Relaxed structures from a DFT study of Sc in place of Al paired with a vacancy of N at the 180° domain wall on (10-10) in wurtzite AlN

They can include metastable forms and reference structures, such as a clean host or a free molecule. Learned potentials proposed many of the starting structures, and made any amorphous part.

The defect with the wall at one place (Al107N107Sc, charge +1), relaxed in r2SCAN+rVV10:
215
Lattice="9.9454 0 0 0 9.3111 0 -0.0006 1.5534 24.2525" pbc="T T T"
N 2.723 2.24 0.941
Al 4.643 2.24 0.945
N 7.696 2.24 0.939
Al 9.615 2.24 0.942
N 2.723 5.344 0.941
Al 4.643 5.345 0.945
N 7.696 5.344 0.939
Al 9.615 5.345 0.943
N 2.723 8.447 0.942
Al 4.643 8.448 0.946
N 7.696 8.447 0.941
Al 9.615 8.447 0.945
N 0.254 0.689 1.812
Al 2.141 0.688 1.801
N 5.227 0.689 1.813
Al 7.115 0.688 1.8
N 0.254 3.792 1.809
Al 2.142 3.792 1.8
N 5.227 3.792 1.811
Al 7.114 3.792 1.799
N 0.254 6.895 1.813
Al 2.142 6.895 1.802
N 5.227 6.896 1.813
Al 7.115 6.895 1.801
N 2.734 0.685 3.603
Al 4.629 0.686 3.602
N 7.707 0.686 3.602
Al 9.602 0.686 3.601
N 2.735 3.789 3.6
Al 4.629 3.79 3.6
N 7.707 3.789 3.6
Al 9.601 3.789 3.597
N 2.734 6.892 3.604
Al 4.629 6.893 3.603
N 7.708 6.892 3.603
Al 9.603 6.891 3.603
N 0.249 2.24 4.493
Al 2.147 2.238 4.488
N 5.222 2.238 4.495
Al 7.119 2.238 4.487
N 0.249 5.336 4.497
Al 2.147 5.338 4.489
N 5.222 5.34 4.495
Al 7.12 5.34 4.489
N 0.249 8.444 4.495
Al 2.147 8.444 4.489
N 5.221 8.445 4.497
Al 7.12 8.444 4.488
N 2.736 2.237 6.288
Al 4.633 2.237 6.279
N 7.706 2.237 6.288
Al 9.603 2.239 6.275
N 2.735 5.333 6.291
Al 4.632 5.337 6.278
N 7.708 5.335 6.29
Al 9.605 5.328 6.281
N 2.733 8.442 6.293
Al 4.631 8.442 6.28
N 7.709 8.442 6.289
Al 9.607 8.44 6.279
N 0.25 0.692 7.171
Al 2.147 0.687 7.17
N 5.221 0.684 7.181
Al 7.117 0.683 7.167
N 0.247 3.777 7.2
Al 2.145 3.783 7.179
N 5.221 3.788 7.185
Al 7.12 3.786 7.177
N 0.247 6.879 7.171
Al 2.144 6.885 7.171
N 5.223 6.889 7.179
Al 7.12 6.889 7.171
Al 9.6 0.685 8.941
Al 9.604 6.872 8.95
N 2.74 0.693 8.977
Al 4.633 0.69 8.959
N 7.705 0.682 8.972
N 2.726 3.776 8.986
Al 4.628 3.79 8.962
N 7.712 3.785 8.982
Al 9.607 3.775 8.989
N 2.74 6.879 8.974
Al 4.633 6.878 8.956
N 7.705 6.89 8.978
N 0.277 8.438 9.778
Al 2.158 8.441 9.825
Al 7.107 8.443 9.849
N 0.232 2.2 9.931
Al 2.134 2.226 9.876
N 5.232 2.237 9.863
Al 7.125 2.235 9.852
N 0.246 5.332 9.88
Al 2.142 5.334 9.864
N 5.218 5.336 9.876
Al 7.115 5.338 9.862
N 5.207 8.441 9.859
Al 4.655 2.314 11.629
Al 4.638 8.385 11.631
N 7.673 2.229 11.678
Al 9.583 2.236 11.744
N 2.762 2.273 11.66
N 2.743 5.332 11.664
Al 4.626 5.337 11.668
N 7.711 5.349 11.664
Al 9.595 5.323 11.67
N 2.692 8.437 11.665
N 7.617 8.473 11.678
Sc 9.702 8.544 11.735
Al 2.146 3.797 12.546
N 5.222 3.806 12.55
Al 7.132 3.809 12.547
Al 7.112 6.889 12.54
Al 7.045 10.013 12.544
N 0.228 3.783 12.558
N 0.269 6.808 12.59
Al 2.177 6.859 12.562
N 5.188 6.883 12.55
Al 2.745 10.021 12.621
N 5 10.003 12.575
Al 0.329 3.817 14.438
N 2.249 3.809 14.419
Al 5.313 3.806 14.434
N 7.231 3.806 14.417
N 2.27 6.905 14.432
Al 5.299 6.902 14.435
N 7.219 6.908 14.411
N 2.274 10.019 14.396
N 7.175 10.018 14.4
Al 0.362 10.068 14.353
Al 0.352 6.889 14.453
Al 5.281 10.012 14.477
N 9.705 8.494 15.227
Al 2.83 2.279 15.31
N 4.712 2.262 15.302
Al 7.803 2.252 15.28
N 9.697 2.254 15.283
Al 2.843 5.351 15.3
N 4.726 5.351 15.296
Al 7.804 5.36 15.292
N 9.691 5.357 15.309
Al 2.83 8.447 15.309
N 4.712 8.453 15.301
Al 7.804 8.466 15.263
Al 0.342 2.252 17.093
N 2.236 2.252 17.083
Al 5.321 2.256 17.103
N 7.216 2.251 17.07
Al 0.348 5.355 17.103
N 2.243 5.354 17.084
Al 5.32 5.355 17.099
N 7.213 5.356 17.079
Al 0.339 8.474 17.072
N 2.232 8.464 17.078
Al 5.325 8.456 17.099
N 7.223 8.462 17.06
Al 2.829 3.804 17.988
N 4.726 3.804 17.978
Al 7.801 3.804 17.978
N 9.699 3.802 17.974
Al 2.827 6.909 17.982
N 4.726 6.909 17.974
Al 7.803 6.91 17.972
N 9.701 6.919 17.959
Al 2.829 10.011 17.983
N 4.728 10.01 17.972
Al 7.801 10.012 17.975
N 9.697 10.012 17.967
Al 0.341 3.801 19.776
N 2.239 3.801 19.769
Al 5.315 3.802 19.778
N 7.213 3.8 19.763
Al 0.341 6.91 19.767
N 2.239 6.906 19.764
Al 5.315 6.905 19.775
N 7.214 6.907 19.759
Al 0.341 10.009 19.771
N 2.24 10.009 19.765
Al 5.315 10.008 19.776
N 7.213 10.008 19.76
Al 2.832 2.248 20.662
N 4.727 2.248 20.66
Al 7.805 2.248 20.658
N 9.699 2.248 20.658
Al 2.831 5.354 20.66
N 4.727 5.354 20.66
Al 7.805 5.354 20.655
N 9.7 5.357 20.653
Al 2.832 8.457 20.661
N 4.727 8.457 20.659
Al 7.805 8.457 20.657
N 9.699 8.458 20.656
N 2.234 2.246 22.449
N 7.207 2.246 22.446
N 2.233 5.351 22.448
N 7.207 5.351 22.445
N 2.234 8.454 22.448
N 7.207 8.454 22.446
Al 0.346 2.246 22.46
Al 5.319 2.246 22.462
Al 0.346 5.352 22.458
Al 5.32 5.351 22.462
Al 0.346 8.455 22.459
Al 5.319 8.454 22.462
Al 2.818 3.798 23.317
N 4.738 3.799 23.319
Al 7.791 3.798 23.314
N 9.71 3.799 23.316
Al 2.818 6.902 23.317
N 4.738 6.902 23.32
Al 7.791 6.902 23.315
N 9.71 6.903 23.317
Al 2.818 10.005 23.318
N 4.738 10.005 23.32
Al 7.791 10.005 23.316
N 9.71 10.005 23.319

The defect with the wall at one place (Al107N107Sc, charge +1), relaxed in r2SCAN+rVV10:
215
Lattice="9.9454 0 0 0 9.3111 0 -0.0006 1.5534 24.2525" pbc="T T T"
N 2.725 2.24 0.94
Al 4.644 2.24 0.945
N 7.697 2.24 0.939
Al 9.617 2.24 0.943
N 2.725 5.345 0.94
Al 4.645 5.345 0.945
N 7.697 5.344 0.94
Al 9.617 5.345 0.944
N 2.725 8.447 0.941
Al 4.645 8.448 0.946
N 7.697 8.447 0.94
Al 9.617 8.447 0.945
N 0.256 0.689 1.811
Al 2.143 0.688 1.8
N 5.228 0.689 1.813
Al 7.115 0.688 1.8
N 0.256 3.792 1.808
Al 2.143 3.792 1.798
N 5.228 3.792 1.812
Al 7.115 3.792 1.799
N 0.256 6.895 1.812
Al 2.143 6.896 1.801
N 5.228 6.896 1.814
Al 7.115 6.895 1.801
N 2.734 0.687 3.601
Al 4.629 0.687 3.603
N 7.707 0.687 3.602
Al 9.601 0.687 3.6
N 2.735 3.791 3.599
Al 4.629 3.791 3.601
N 7.706 3.791 3.6
Al 9.601 3.79 3.595
N 2.734 6.894 3.602
Al 4.629 6.894 3.603
N 7.707 6.893 3.602
Al 9.601 6.893 3.601
N 0.248 2.241 4.489
Al 2.147 2.24 4.485
N 5.22 2.24 4.496
Al 7.118 2.239 4.487
N 0.248 5.338 4.491
Al 2.146 5.341 4.487
N 5.22 5.342 4.497
Al 7.118 5.341 4.488
N 0.248 8.446 4.492
Al 2.146 8.446 4.487
N 5.22 8.446 4.497
Al 7.118 8.446 4.488
N 2.734 2.241 6.285
Al 4.63 2.24 6.28
N 7.703 2.239 6.288
Al 9.6 2.242 6.269
N 2.733 5.338 6.287
Al 4.63 5.341 6.281
N 7.704 5.338 6.29
Al 9.6 5.333 6.273
N 2.73 8.445 6.29
Al 4.628 8.445 6.282
N 7.706 8.444 6.289
Al 9.603 8.442 6.274
N 0.245 0.695 7.162
Al 2.143 0.691 7.166
N 5.217 0.687 7.184
Al 7.112 0.685 7.169
N 0.245 3.784 7.189
Al 2.144 3.789 7.174
N 5.218 3.789 7.188
Al 7.114 3.788 7.177
N 0.244 6.881 7.165
Al 2.141 6.888 7.168
N 5.218 6.893 7.183
Al 7.114 6.892 7.172
Al 9.59 0.688 8.928
Al 9.594 6.874 8.939
N 2.736 0.698 8.97
Al 4.629 0.694 8.964
N 7.696 0.683 8.975
N 2.726 3.788 8.978
Al 4.628 3.792 8.969
N 7.706 3.786 8.982
Al 9.599 3.788 8.969
N 2.735 6.883 8.971
Al 4.629 6.886 8.964
N 7.696 6.893 8.978
N 0.273 8.44 9.758
Al 2.156 8.445 9.819
N 0.24 2.215 9.893
Al 2.144 2.239 9.86
N 5.219 2.24 9.879
Al 7.115 2.235 9.863
N 0.24 5.337 9.878
Al 2.141 5.341 9.866
N 5.217 5.341 9.874
Al 7.112 5.34 9.867
N 5.186 8.447 9.877
Al 7.091 8.444 9.861
N 7.712 2.23 11.677
N 2.727 2.266 11.664
Al 4.635 2.26 11.661
Al 9.603 2.291 11.675
N 2.739 5.343 11.661
Al 4.633 5.342 11.661
N 7.697 5.344 11.669
Al 9.593 5.326 11.666
Al 4.611 8.45 11.665
N 2.636 8.467 11.676
N 7.636 8.458 11.672
Sc 9.702 8.515 11.704
N 0.249 3.788 12.583
Al 2.145 3.812 12.569
N 5.22 3.795 12.568
Al 7.111 3.799 12.568
N 0.278 6.796 12.626
Al 2.158 6.862 12.584
N 5.187 6.901 12.566
Al 7.089 6.893 12.562
N 5.174 10.009 12.57
Al 7.07 10.007 12.562
Al 2.231 10.055 12.589
N 7.719 10.009 14.342
N 2.741 3.804 14.357
Al 4.63 3.803 14.371
N 7.715 3.8 14.355
Al 9.598 3.811 14.384
N 2.746 6.902 14.368
Al 4.63 6.9 14.377
N 7.707 6.899 14.351
Al 9.591 6.872 14.395
N 2.735 10.018 14.374
Al 4.631 10.01 14.386
Al 9.588 10.043 14.451
N 5.211 2.25 15.231
N 0.247 2.267 15.245
Al 2.167 2.267 15.249
Al 7.124 2.259 15.233
N 5.212 5.35 15.232
Al 7.126 5.349 15.234
Al 2.161 5.352 15.245
Al 2.165 8.45 15.232
Al 7.128 8.447 15.228
N 0.24 8.46 15.202
N 5.213 8.458 15.228
N 0.239 5.343 15.258
Al 5.313 2.248 17.121
N 7.234 2.247 17.098
Al 0.346 2.254 17.139
N 2.262 2.251 17.111
Al 0.344 5.348 17.135
N 2.263 5.35 17.111
Al 5.312 5.351 17.119
N 7.232 5.35 17.102
Al 0.34 8.456 17.12
N 2.253 8.455 17.097
Al 5.316 8.455 17.117
N 7.238 8.455 17.095
Al 2.846 3.802 17.983
N 4.731 3.799 17.978
Al 7.812 3.8 17.975
N 9.699 3.799 17.987
Al 2.842 6.904 17.975
N 4.729 6.905 17.974
Al 7.813 6.902 17.972
N 9.701 6.907 17.974
Al 2.842 10.005 17.975
N 4.729 10.005 17.974
Al 7.812 10.007 17.972
N 9.701 10.007 17.972
Al 0.352 3.798 19.788
N 2.248 3.798 19.769
Al 5.326 3.798 19.782
N 7.22 3.797 19.765
Al 0.352 6.904 19.78
N 2.248 6.903 19.764
Al 5.325 6.902 19.779
N 7.221 6.902 19.761
Al 0.352 10.004 19.781
N 2.247 10.005 19.763
Al 5.325 10.005 19.779
N 7.221 10.005 19.761
Al 2.838 2.245 20.66
N 4.733 2.245 20.659
Al 7.81 2.245 20.658
N 9.706 2.244 20.66
Al 2.838 5.351 20.66
N 4.734 5.351 20.659
Al 7.81 5.35 20.657
N 9.706 5.352 20.66
Al 2.838 8.453 20.659
N 4.734 8.454 20.659
Al 7.809 8.453 20.657
N 9.705 8.454 20.659
N 2.239 2.244 22.448
N 7.211 2.244 22.447
N 2.239 5.349 22.448
N 7.211 5.348 22.446
N 2.239 8.452 22.447
N 7.211 8.452 22.446
Al 0.352 2.243 22.464
Al 5.324 2.244 22.463
Al 0.352 5.349 22.463
Al 5.324 5.349 22.462
Al 0.351 8.452 22.463
Al 5.324 8.452 22.462
Al 2.822 3.796 23.316
N 4.742 3.796 23.319
Al 7.794 3.796 23.315
N 9.714 3.796 23.318
Al 2.822 6.9 23.317
N 4.742 6.9 23.32
Al 7.794 6.9 23.316
N 9.714 6.901 23.319
Al 2.822 10.003 23.317
N 4.742 10.003 23.32
Al 7.794 10.003 23.317
N 9.714 10.003 23.32
